Relaxed surfaces of LaMo2Si2C (P4/mmm)

Miller indices refer to the conventional cell with roughly a = 4.2 Å, c = 5.5 Å. A slab's termination, or an adsorbate's site, needn't be the most stable one. Unless it was free, the lattice is the bulk crystal's, which may come from another functional.

A (001) slab with C added as an adsorbate (9 C, 8 La, 16 Mo and 16 Si atoms), relaxed in RPBE with the first 26 atoms held:
49
Lattice="8.5195 0 0 0 8.5195 0 0 0 26.6757" pbc="T T F"
La 0 0 6.826
La 4.26 0 6.826
Si 2.13 2.096 7.78
Si 6.39 2.096 7.78
Si 2.13 6.423 7.78
Si 6.39 6.423 7.78
C 0 4.26 9.228
C 4.26 4.26 9.228
Mo 0 2.169 9.328
Mo 4.26 2.169 9.328
Mo 2.13 4.26 9.282
Mo 6.39 4.26 9.282
Mo 0 6.351 9.328
Mo 4.26 6.351 9.328
C 0 0 9.367
Mo 2.13 0 9.405
C 4.26 0 9.367
Mo 6.39 0 9.405
Si 2.13 2.144 10.834
Si 6.39 2.144 10.834
Si 2.13 6.375 10.834
Si 6.39 6.375 10.834
La 0 0 12.109
La 4.26 0 12.109
La 0 4.26 12.067
La 4.26 4.26 12.067
Si 2.153 2.077 13.336
Si 6.376 2.074 13.348
Si 2.176 6.416 13.361
Si 6.358 6.446 13.374
Mo 6.447 4.251 14.743
Mo 4.27 2.236 14.813
C 0.025 4.24 14.817
Mo 2.127 4.236 14.787
Mo 0.007 6.392 14.828
Mo 0.008 2.08 14.86
C 4.288 4.297 14.869
Mo 4.278 6.403 14.917
Mo 2.029 8.507 14.863
Mo 6.405 8.518 14.948
C 8.505 8.505 14.993
C 4.264 0.045 15.643
C 3.426 0.879 16.336
Si 6.419 2.182 16.394
Si 2.134 6.308 16.375
Si 6.432 6.312 16.391
Si 2.111 2.139 16.556
La 0.012 4.269 17.36
La 4.352 4.284 17.396

A (001) slab with C added as an adsorbate (9 C, 8 La, 16 Mo and 16 Si atoms), relaxed in RPBE with the first 26 atoms held:
49
Lattice="8.5195 0 0 0 8.5195 0 0 0 26.6757" pbc="T T F"
La 0 0 6.826
La 4.26 0 6.826
Si 2.13 2.096 7.78
Si 6.39 2.096 7.78
Si 2.13 6.423 7.78
Si 6.39 6.423 7.78
C 0 4.26 9.228
C 4.26 4.26 9.228
Mo 0 2.169 9.328
Mo 4.26 2.169 9.328
Mo 2.13 4.26 9.282
Mo 6.39 4.26 9.282
Mo 0 6.351 9.328
Mo 4.26 6.351 9.328
C 0 0 9.367
Mo 2.13 0 9.405
C 4.26 0 9.367
Mo 6.39 0 9.405
Si 2.13 2.144 10.834
Si 6.39 2.144 10.834
Si 2.13 6.375 10.834
Si 6.39 6.375 10.834
La 0 0 12.109
La 4.26 0 12.109
La 0 4.26 12.067
La 4.26 4.26 12.067
Si 2.13 2.103 13.335
Si 2.13 6.417 13.335
Si 6.39 2.109 13.352
Si 6.39 6.41 13.352
Mo 2.13 4.26 14.717
Mo 0.003 2.086 14.847
Mo 4.257 2.086 14.847
Mo 0.003 6.434 14.847
Mo 4.257 6.434 14.847
Mo 2.13 0 14.892
Mo 6.39 0 14.881
C 0.02 4.26 14.877
C 4.24 4.26 14.877
Mo 6.39 4.26 14.929
C 4.275 0 15.06
C 8.504 0 15.06
Si 2.13 2.127 16.37
Si 2.13 6.392 16.37
Si 6.39 2.269 16.452
Si 6.39 6.251 16.452
C 6.39 4.26 17.022
La 0.213 4.26 17.426
La 4.047 4.26 17.426

A (001) slab (8 C, 8 La, 16 Mo and 16 Si atoms), relaxed in RPBE with the first 26 atoms held:
48
Lattice="8.5195 0 0 0 8.5195 0 0 0 26.6757" pbc="T T F"
La 0 0 6.826
La 4.26 0 6.826
Si 2.13 2.096 7.78
Si 6.39 2.096 7.78
Si 2.13 6.423 7.78
Si 6.39 6.423 7.78
C 0 4.26 9.228
C 4.26 4.26 9.228
Mo 0 2.169 9.328
Mo 4.26 2.169 9.328
Mo 2.13 4.26 9.282
Mo 6.39 4.26 9.282
Mo 0 6.351 9.328
Mo 4.26 6.351 9.328
C 0 0 9.367
Mo 2.13 0 9.405
C 4.26 0 9.367
Mo 6.39 0 9.405
Si 2.13 2.144 10.834
Si 6.39 2.144 10.834
Si 2.13 6.375 10.834
Si 6.39 6.375 10.834
La 0 0 12.109
La 4.26 0 12.109
La 0 4.26 12.067
La 4.26 4.26 12.067
Si 2.13 2.113 13.344
Si 6.39 2.113 13.343
Si 2.13 6.408 13.344
Si 6.389 6.408 13.344
Mo 0 2.092 14.844
Mo 4.26 2.09 14.845
C 0 4.261 14.81
Mo 2.131 4.26 14.766
C 4.26 4.26 14.81
Mo 6.389 4.26 14.766
Mo 0 6.43 14.844
Mo 4.26 6.43 14.844
Mo 2.128 0.001 14.89
Mo 6.391 0.001 14.889
C -0.001 0.001 14.968
C 4.26 0.001 14.965
Si 2.13 2.169 16.393
Si 6.39 2.168 16.392
Si 2.13 6.354 16.391
Si 6.39 6.354 16.391
La 0 4.261 17.348
La 4.26 4.261 17.348

A (001) slab with O added as an adsorbate (8 C, 8 La, 16 Mo, 1 O and 16 Si atoms), relaxed in RPBE with the first 26 atoms held:
49
Lattice="8.5195 0 0 0 8.5195 0 0 0 26.6757" pbc="T T F"
La 0 0 6.826
La 4.26 0 6.826
Si 2.13 2.096 7.78
Si 6.39 2.096 7.78
Si 2.13 6.423 7.78
Si 6.39 6.423 7.78
C 0 4.26 9.228
C 4.26 4.26 9.228
Mo 0 2.169 9.328
Mo 4.26 2.169 9.328
Mo 2.13 4.26 9.282
Mo 6.39 4.26 9.282
Mo 0 6.351 9.328
Mo 4.26 6.351 9.328
C 0 0 9.367
Mo 2.13 0 9.405
C 4.26 0 9.367
Mo 6.39 0 9.405
Si 2.13 2.144 10.834
Si 6.39 2.144 10.834
Si 2.13 6.375 10.834
Si 6.39 6.375 10.834
La 0 0 12.109
La 4.26 0 12.109
La 0 4.26 12.067
La 4.26 4.26 12.067
Si 2.13 2.112 13.338
Si 6.39 2.124 13.344
Si 2.13 6.415 13.341
Si 6.39 6.393 13.345
Mo 2.13 4.265 14.749
C 4.266 4.27 14.803
Mo 6.39 4.252 14.789
C 8.513 4.27 14.802
Mo 2.13 0.003 14.929
Mo 6.389 0.008 14.903
Mo 0.006 2.099 14.862
Mo 4.253 2.099 14.863
Mo 0.006 6.427 14.851
Mo 4.254 6.426 14.851
C 4.262 8.518 14.896
C 8.517 8.518 14.895
Si 2.13 2.147 16.348
Si 6.39 2.151 16.419
Si 2.13 6.375 16.423
Si 6.39 6.351 16.381
La 0.097 4.22 17.404
La 4.162 4.22 17.405
O 2.13 2.841 17.906
